Relaxed structures: Zn0.375Cd0.625Se/Zn0.25Cd0.4375Mg0.3125S0.625Se0.1875Te0.1875 on InP(001)

Each layer is strained to the substrate's lattice, and an alloy is one quasirandom cell.

Bulk Zn0.25Cd0.4375Mg0.3125S0.625Se0.1875Te0.1875, strained in its (001) plane (7 Cd, 5 Mg, 10 S, 3 Se, 3 Te and 4 Zn atoms), relaxed in r2SCAN+rVV10:
32
Lattice="8.3226 0 0 0 8.3226 0 0 0 11.5855" pbc="T T T"
Cd 8.287 0.062 0.717
Zn 0.023 4.111 0.783
Cd 4.152 4.157 0.996
Cd 4.228 8.302 1.008
S 1.905 4.201 2.24
S 6.428 4.187 2.2
Se 2.009 8.269 2.386
S 6.343 8.254 2.352
Cd 6.309 2.094 3.641
Mg 6.308 6.189 3.655
Cd 2 2.169 3.784
Mg 2.017 6.128 3.771
S 4.197 6.17 4.961
S 4.202 2.121 5.059
S 8.281 6.246 5.143
S 8.256 2.079 5.25
Mg 4.337 4.162 6.367
Zn 8.197 4.187 6.359
Zn 8.244 8.305 6.402
Cd 4.177 8.294 6.454
Te 2.008 4.119 7.838
S 6.337 4.219 7.755
S 6.375 8.293 7.804
Se 1.903 0.089 7.885
Mg 6.418 6.237 9.148
Cd 6.434 2.123 9.226
Zn 1.87 2.049 9.417
Mg 1.911 6.359 9.387
Te 4.108 2.055 10.773
Te 4.227 6.242 10.767
S 0.058 2.205 10.912
Se 8.255 6.128 10.927

A superlattice of the two layers (27 Cd, 7 Mg, 17 S, 28 Se, 3 Te and 14 Zn atoms), relaxed in r2SCAN:
96
Lattice="8.3226 0 0 0 8.3226 0 0 0 35.4179" pbc="T T T"
Cd 4.173 8.305 0.686
Zn 0.012 0.009 0.751
Cd 4.187 4.139 0.774
Cd 8.317 4.149 0.84
Se 1.994 0.078 2.212
Se 6.35 0.078 2.214
Se 2.11 4.038 2.393
Se 6.23 4.037 2.42
Zn 2.053 2.001 3.763
Zn 6.276 1.99 3.774
Cd 2.047 6.28 3.773
Cd 6.283 6.288 3.785
Se 4.162 1.928 5.101
Se 0.006 2.048 5.208
Se 4.162 6.33 5.317
Se 0.008 6.218 5.421
Zn 0.004 0.023 6.662
Zn 4.159 0.026 6.67
Zn 0.005 4.085 6.674
Cd 4.162 4.07 6.677
Se 2.077 0.01 8.008
Se 6.247 0.01 8.002
Se 6.366 4.148 8.146
Se 1.961 4.147 8.15
Cd 2.027 2.025 9.699
Cd 6.29 2.025 9.693
Cd 2.029 6.298 9.705
Cd 6.289 6.297 9.702
Se 4.159 2.056 11.221
Se 4.159 6.276 11.276
Se 8.318 1.946 11.365
Se 8.318 6.395 11.421
Cd 0 4.145 12.813
Cd 4.153 4.138 12.814
Cd 4.157 0.041 12.916
Zn 8.31 0.048 12.912
Se 1.954 0.136 14.401
Se 6.354 0.131 14.408
Se 2.076 4.062 14.424
Se 6.238 4.059 14.412
Zn 2.037 2.109 15.902
Zn 6.281 2.116 15.898
Cd 6.282 6.246 15.861
Cd 2.026 6.261 15.863
Se 4.161 2.086 17.202
Se 8.317 2.223 17.34
Se 4.155 6.255 17.382
Se 8.315 6.124 17.512
Cd 8.286 0.058 18.847
Cd 4.186 0.062 18.892
Cd 4.139 4.121 18.915
Zn 8.316 4.138 18.954
S 1.947 4.195 20.299
S 6.348 4.203 20.269
Se 2.061 8.291 20.428
S 6.246 8.273 20.358
Cd 6.273 2.091 21.694
Mg 6.268 6.23 21.7
Mg 2.03 6.144 21.813
Cd 2.018 2.173 21.854
S 4.183 6.185 23.04
S 4.199 2.123 23.158
S 8.272 6.255 23.163
S 8.247 2.077 23.283
Mg 4.33 4.177 24.43
Zn 8.199 4.189 24.4
Cd 4.168 8.295 24.543
Zn 8.242 8.308 24.456
S 6.339 4.209 25.8
Te 1.998 4.127 25.902
S 6.382 8.287 25.873
Se 1.889 0.09 25.965
Mg 6.45 6.216 27.185
Cd 6.424 2.123 27.297
Zn 1.861 2.059 27.496
Mg 1.922 6.362 27.466
Te 4.258 6.224 28.81
Te 4.105 2.068 28.861
S 0.046 2.211 28.998
Se 8.258 6.119 28.989
Cd 8.264 0.049 30.369
Zn 0.022 4.123 30.466
Cd 4.264 8.278 30.641
Cd 4.173 4.178 30.676
S 1.91 4.229 31.917
S 6.444 4.211 31.914
Se 2.024 8.231 31.991
S 6.346 8.247 32.042
Cd 6.334 2.1 33.339
Cd 2.017 2.136 33.365
Mg 6.341 6.208 33.395
Mg 2.014 6.156 33.459
S 4.19 6.181 34.649
S 4.182 2.104 34.688
S 0.005 1.983 34.902
S 0 6.323 34.882
